Relaxed structures: Fm-3m ZrN(100) on Pm-3m BaMoO3(100)

8 cells of ZrN(100) on 5 of BaMoO3(100), with [010] along [012]; the film is strained by −1.6% and −1.6% in the plane and +0.7% along its normal. The learned potential PET-MAD placed the film on the substrate, for up to three pairs of terminations. DFT then relaxed up to 6 Å on each side of the interface, with the rest of the substrate held and the rest of the film rigid, and the same atoms of each slab alone.

The interface (15 Ba, 15 Mo, 48 N, 45 O and 48 Zr atoms), relaxed in r2SCAN+rVV10:
171
Lattice="4.0299 8.0599 0 -8.0599 4.0299 0 0 0 38.4" pbc="T T F"
O -2.015 2.011 7.188
O -6.045 6.041 7.188
O -2.015 6.041 7.188
O 2.015 6.041 7.188
O -2.015 10.071 7.188
Ba -4.028 4.027 7.269
Ba 0.002 4.027 7.269
Ba -4.028 8.057 7.269
Ba 0.002 8.057 7.269
Ba -4.028 12.087 7.269
Mo -2.015 2.013 9.197
O 0.001 2.013 9.181
O -6.042 4.027 9.18
O -2.012 4.027 9.18
Mo -6.045 6.042 9.197
O -4.029 6.043 9.181
Mo -2.015 6.042 9.197
O 0.001 6.043 9.181
Mo 2.015 6.042 9.197
O -6.042 8.057 9.18
O -2.012 8.057 9.18
O 2.018 8.057 9.18
O -4.029 10.073 9.181
Mo -2.015 10.072 9.197
O 0.001 10.073 9.181
O -2.013 2.016 11.233
Ba -4.033 4.026 11.235
Ba -0.003 4.026 11.235
O -6.043 6.046 11.233
O -2.013 6.046 11.233
O 2.017 6.046 11.233
Ba -4.033 8.056 11.235
Ba -0.003 8.056 11.235
Ba 4.027 8.056 11.235
O -2.013 10.076 11.233
O -4.031 2.026 13.184
Mo -2.028 2.033 13.214
O -6.026 4.043 13.222
O -2.022 4.036 13.202
O 2.003 4.023 13.213
O -4.032 6.048 13.202
Mo -2.033 6.037 13.213
Mo 2.002 6.021 13.213
Mo -6.031 6.055 13.224
O -0.015 6.052 13.23
O -2.014 8.058 13.244
O 2.011 8.059 13.224
O -4.024 10.048 13.213
Mo -1.992 10.088 13.216
O -0.002 2.019 13.252
O -2.145 2.061 15.203
O -2.114 5.987 15.229
O 2.005 5.995 15.248
Ba 0.031 8.113 15.191
O -1.955 10.113 15.235
Ba -4.016 11.999 15.155
Ba -0.08 4.055 15.282
O -5.931 6.1 15.256
Ba -4.063 8.101 15.274
Ba -3.985 4.077 15.435
O -0.128 1.888 16.788
O -6.047 4.178 17.245
Mo -1.846 6.341 17.208
O 2.334 7.92 17.217
O -2.213 8.199 17.226
Mo -2.072 1.755 17.313
O 1.852 4.014 17.327
Mo -6.398 6.116 17.26
O 0.073 6.34 17.309
O 0.003 9.957 17.341
Mo 2.1 5.975 17.445
O -3.972 10.039 17.362
Mo -1.995 10.267 17.388
O -1.706 3.846 17.506
O -3.746 5.749 17.618
Zr 3.54 7.963 19.24
Zr -5.345 4.843 19.326
Zr -3.348 8.884 19.29
N 0.683 1.849 19.502
Zr -1.388 3.018 19.452
Zr 1.658 3.882 19.509
Zr 0.474 6.814 19.481
Zr -0.332 9.919 19.5
Zr -2.582 5.835 19.642
N 2.613 5.94 19.597
N 1.642 8.916 19.591
N -2.425 10.891 19.561
N -3.442 3.824 19.8
N -0.364 4.894 19.802
N -4.449 6.995 19.795
N -1.422 7.914 19.76
N 3.635 7.923 21.716
N -5.437 4.886 21.805
N 0.597 6.914 21.836
N -3.426 8.931 21.809
Zr -2.435 10.936 21.849
Zr 0.624 1.839 21.866
N -1.395 2.874 21.851
N 1.612 3.892 21.866
N -2.417 5.901 21.916
Zr 2.636 5.932 21.86
Zr -1.423 7.925 21.921
Zr 1.647 8.921 21.889
N -0.399 9.915 21.87
Zr -3.444 3.861 21.969
Zr -0.393 4.886 21.957
Zr -4.456 6.927 21.95
N 0.601 1.873 24.223
Zr -1.414 2.88 24.223
N -3.429 3.888 24.223
Zr 1.609 3.888 24.223
Zr -5.444 4.895 24.223
N -0.406 4.895 24.223
Zr -2.421 5.903 24.223
N 2.616 5.903 24.223
N -4.436 6.91 24.223
Zr 0.601 6.91 24.223
N -1.414 7.917 24.223
Zr 3.624 7.918 24.223
Zr -3.429 8.925 24.223
N 1.609 8.925 24.223
Zr -0.406 9.932 24.223
N -2.421 10.94 24.223
Zr 0.601 1.873 26.53
N -1.414 2.88 26.53
Zr -3.429 3.888 26.53
N 1.609 3.888 26.53
N -5.444 4.895 26.53
Zr -0.406 4.895 26.53
N -2.421 5.903 26.53
Zr 2.616 5.903 26.53
Zr -4.436 6.91 26.53
N 0.601 6.91 26.53
Zr -1.414 7.917 26.53
N 3.624 7.918 26.53
N -3.429 8.925 26.53
Zr 1.609 8.925 26.53
N -0.406 9.932 26.53
Zr -2.421 10.94 26.53
N 0.602 1.872 28.849
Zr -1.415 2.879 28.817
N -3.428 3.887 28.849
Zr 1.607 3.886 28.817
Zr -5.445 4.894 28.817
N -0.406 4.894 28.849
Zr -2.423 5.901 28.817
N 2.617 5.902 28.849
N -4.436 6.909 28.849
Zr 0.6 6.909 28.817
N -1.413 7.917 28.849
Zr 3.622 7.916 28.817
Zr -3.43 8.924 28.817
N 1.609 8.924 28.849
Zr -0.408 9.931 28.817
N -2.421 10.939 28.849
Zr 0.602 1.873 31.015
Zr -3.428 3.888 31.015
Zr -0.406 4.896 31.015
Zr 2.617 5.903 31.015
Zr -4.436 6.911 31.015
Zr -1.413 7.918 31.015
Zr 1.609 8.926 31.015
Zr -2.421 10.941 31.015
N -1.412 2.882 31.234
N 1.611 3.889 31.234
N -5.442 4.897 31.234
N -2.419 5.904 31.234
N 0.603 6.912 31.234
N 3.626 7.919 31.234
N -3.427 8.927 31.234
N -0.404 9.934 31.234

The strained slab of Fm-3m ZrN(100) alone (48 N and 48 Zr atoms), relaxed in r2SCAN+rVV10:
96
Lattice="4.0299 8.0599 0 -8.0599 4.0299 0 0 0 25.6" pbc="T T F"
N 0.606 1.892 6.981
N -3.424 3.907 6.981
N -0.402 4.915 6.981
N 2.62 5.922 6.981
N -4.432 6.93 6.981
N -1.409 7.937 6.981
N 1.613 8.945 6.981
N -2.417 10.96 6.981
Zr -1.409 2.9 7.152
Zr 1.613 3.907 7.152
Zr -5.439 4.915 7.152
Zr -2.417 5.922 7.152
Zr 0.606 6.93 7.152
Zr 3.628 7.937 7.152
Zr -3.424 8.945 7.152
Zr -0.402 9.952 7.152
N -1.409 2.9 9.335
N 1.613 3.907 9.335
N -5.439 4.915 9.335
N -2.417 5.922 9.335
N 0.606 6.93 9.335
N 3.628 7.937 9.335
N -3.424 8.945 9.335
N -0.402 9.952 9.335
Zr 0.606 1.892 9.379
Zr -3.424 3.907 9.379
Zr -0.402 4.915 9.379
Zr 2.621 5.922 9.379
Zr -4.432 6.93 9.379
Zr -1.41 7.937 9.379
Zr 1.613 8.945 9.379
Zr -2.417 10.96 9.379
N 0.605 1.892 11.647
Zr -1.409 2.9 11.647
N -3.425 3.907 11.647
Zr 1.613 3.907 11.647
Zr -5.439 4.915 11.647
N -0.402 4.915 11.647
Zr -2.417 5.922 11.647
N 2.62 5.922 11.647
N -4.432 6.929 11.647
Zr 0.605 6.929 11.647
N -1.409 7.937 11.647
Zr 3.628 7.937 11.647
Zr -3.425 8.944 11.647
N 1.613 8.944 11.647
Zr -0.402 9.952 11.647
N -2.417 10.959 11.647
Zr 0.605 1.892 13.953
N -1.409 2.9 13.953
Zr -3.425 3.907 13.953
N 1.613 3.907 13.953
N -5.439 4.915 13.953
Zr -0.402 4.915 13.953
N -2.417 5.922 13.953
Zr 2.62 5.922 13.953
Zr -4.432 6.929 13.953
N 0.605 6.929 13.953
Zr -1.409 7.937 13.953
N 3.628 7.937 13.953
N -3.425 8.944 13.953
Zr 1.613 8.944 13.953
N -0.402 9.952 13.953
Zr -2.417 10.959 13.953
Zr -1.411 2.898 16.24
Zr 1.611 3.905 16.24
Zr -5.441 4.913 16.24
Zr -2.419 5.92 16.24
Zr 0.604 6.928 16.24
Zr 3.626 7.936 16.24
Zr -3.426 8.943 16.24
Zr -0.404 9.95 16.24
N 0.606 1.891 16.273
N -3.424 3.906 16.273
N -0.402 4.914 16.273
N 2.621 5.921 16.273
N -4.432 6.929 16.273
N -1.409 7.936 16.273
N 1.613 8.944 16.273
N -2.417 10.959 16.273
Zr 0.606 1.893 18.439
Zr -3.424 3.908 18.439
Zr -0.402 4.915 18.439
Zr 2.621 5.923 18.439
Zr -4.432 6.93 18.439
Zr -1.409 7.938 18.439
Zr 1.613 8.945 18.439
Zr -2.417 10.96 18.439
N -1.408 2.901 18.657
N 1.615 3.909 18.657
N -5.438 4.916 18.657
N -2.415 5.924 18.657
N 0.607 6.931 18.657
N 3.63 7.939 18.657
N -3.423 8.946 18.657
N -0.4 9.954 18.657

The interface (15 Ba, 15 Mo, 48 N, 45 O and 48 Zr atoms), relaxed in r2SCAN+rVV10:
171
Lattice="4.0299 8.0599 0 -8.0599 4.0299 0 0 0 38.4" pbc="T T F"
O -4.029 2.014 6.85
O 0 2.014 6.85
O -6.043 4.027 6.848
O -2.013 4.027 6.848
O -4.029 6.044 6.85
O 0 6.044 6.85
O -6.043 8.057 6.848
O -2.013 8.057 6.848
O 2.017 8.057 6.848
O -4.029 10.074 6.85
Mo -2.014 2.017 6.935
Mo -6.044 6.047 6.935
Mo -2.014 6.047 6.935
Mo 2.016 6.047 6.935
Mo -2.014 10.077 6.935
Ba -4.032 4.029 8.803
Ba -0.002 4.029 8.803
Ba -4.032 8.059 8.803
Ba -0.002 8.059 8.803
Ba 4.028 8.058 8.803
O -2.013 2.012 8.867
O -6.043 6.042 8.867
O -2.013 6.042 8.867
O 2.017 6.042 8.867
O -2.013 10.072 8.867
O -4.029 2.014 10.885
Mo -2.015 2.015 10.897
O 0.001 2.014 10.885
O -6.042 4.029 10.884
O -2.012 4.029 10.884
Mo -6.045 6.045 10.897
O -4.029 6.044 10.885
Mo -2.015 6.045 10.897
O 0.001 6.044 10.885
Mo 2.015 6.045 10.897
O -6.042 8.059 10.884
O -2.012 8.059 10.884
O 2.018 8.059 10.884
O -4.029 10.074 10.885
Mo -2.015 10.075 10.897
O -2.015 2.018 12.865
Ba -8.058 4.029 12.873
Ba -4.031 4.027 12.875
Ba 0.004 4.027 12.875
O -6.039 6.044 12.865
O -2.015 6.044 12.884
O 2.013 6.043 12.866
Ba -4.031 8.06 12.876
Ba 0.002 8.061 12.875
O -2.014 10.071 12.866
Mo -2.008 2.029 14.911
O 0.014 2.011 14.897
O -6.046 4.017 14.9
O -2.003 4.031 14.925
Mo -6.026 6.037 14.913
O -4.024 6.031 14.928
Mo -2.013 6.04 14.906
O -0.002 6.053 14.925
Mo 2.002 6.051 14.911
O -6.041 8.059 14.907
O -2.025 8.053 14.927
O 2.019 8.071 14.896
O -4.04 10.076 14.899
Mo -2.021 10.058 14.913
O 0 10.073 14.907
Ba -0.006 0.004 16.825
Ba -4.01 3.974 16.846
Ba 0.056 4.048 16.843
Ba -4.073 8.041 16.847
Ba -0.018 8.102 16.845
O -1.992 2.04 16.891
O -6.014 6.027 16.888
O 1.986 6.072 16.894
O -2.037 10.04 16.891
O -1.999 6.026 17.362
Zr -1.982 6.011 19.418
N -3.008 4.016 19.788
N 0.014 4.972 19.783
N -3.968 7.04 19.79
N -0.94 7.998 19.785
N -5.99 3.024 19.881
N -7.053 6.013 19.881
N 2.048 8.984 19.873
N -4.954 10.022 19.873
Zr -1.014 2.929 20.017
Zr -5.051 5.043 20.026
Zr 1.106 6.962 20.007
Zr -2.934 9.085 20.017
Zr -6.006 8.015 20.066
Zr 0.045 10.036 20.065
Zr -3.986 12.049 20.118
N -1.974 6.005 22.141
N -0.974 2.971 22.206
Zr -2.966 4.041 22.216
N -5.007 5.005 22.209
Zr -0.011 5.011 22.212
Zr -7.012 6.036 22.247
Zr -3.936 7.001 22.216
N 1.06 7.004 22.201
N -6.003 8.019 22.212
Zr -0.977 7.967 22.212
N -2.973 9.038 22.206
Zr 2.025 9.027 22.244
Zr -4.999 10.004 22.244
N 0.042 10.035 22.212
Zr -1.943 11.039 22.247
N -3.988 12.049 22.252
Zr -0.966 2.982 24.512
N -2.981 3.99 24.512
Zr -4.996 4.997 24.512
N 0.041 4.997 24.512
N -7.011 6.005 24.512
Zr -1.974 6.005 24.512
N -3.989 7.012 24.512
Zr 1.049 7.012 24.512
Zr -6.004 8.02 24.512
N -0.966 8.02 24.512
Zr -2.981 9.027 24.512
N 2.056 9.027 24.512
N -4.996 10.035 24.512
Zr 0.041 10.035 24.512
N -1.974 11.042 24.512
Zr -3.989 12.05 24.512
N -0.966 2.982 26.819
Zr -2.981 3.99 26.819
N -4.996 4.997 26.819
Zr 0.041 4.997 26.819
Zr -7.011 6.005 26.819
N -1.974 6.005 26.819
Zr -3.989 7.012 26.819
N 1.049 7.012 26.819
N -6.004 8.02 26.819
Zr -0.966 8.02 26.819
N -2.981 9.027 26.819
Zr 2.056 9.027 26.819
Zr -4.996 10.035 26.819
N 0.041 10.035 26.819
Zr -1.974 11.042 26.819
N -3.989 12.05 26.819
Zr -0.968 2.981 29.106
N -2.981 3.989 29.138
Zr -4.998 4.996 29.106
N 0.042 4.997 29.138
N -7.011 6.004 29.138
Zr -1.975 6.003 29.106
N -3.988 7.011 29.138
Zr 1.047 7.011 29.106
Zr -6.005 8.018 29.106
N -0.966 8.019 29.138
Zr -2.983 9.026 29.106
N 2.057 9.026 29.138
N -4.996 10.034 29.138
Zr 0.04 10.033 29.106
N -1.974 11.041 29.138
Zr -3.99 12.048 29.106
Zr -2.981 3.991 31.305
Zr 0.042 4.998 31.305
Zr -7.011 6.005 31.305
Zr -3.988 7.013 31.305
Zr -0.966 8.021 31.305
Zr 2.057 9.028 31.305
Zr -4.996 10.036 31.305
Zr -1.973 11.043 31.305
N -0.964 2.984 31.523
N -4.994 4.999 31.523
N -1.972 6.006 31.523
N 1.051 7.014 31.523
N -6.002 8.021 31.523
N -2.979 9.029 31.523
N 0.043 10.036 31.523
N -3.987 12.051 31.523
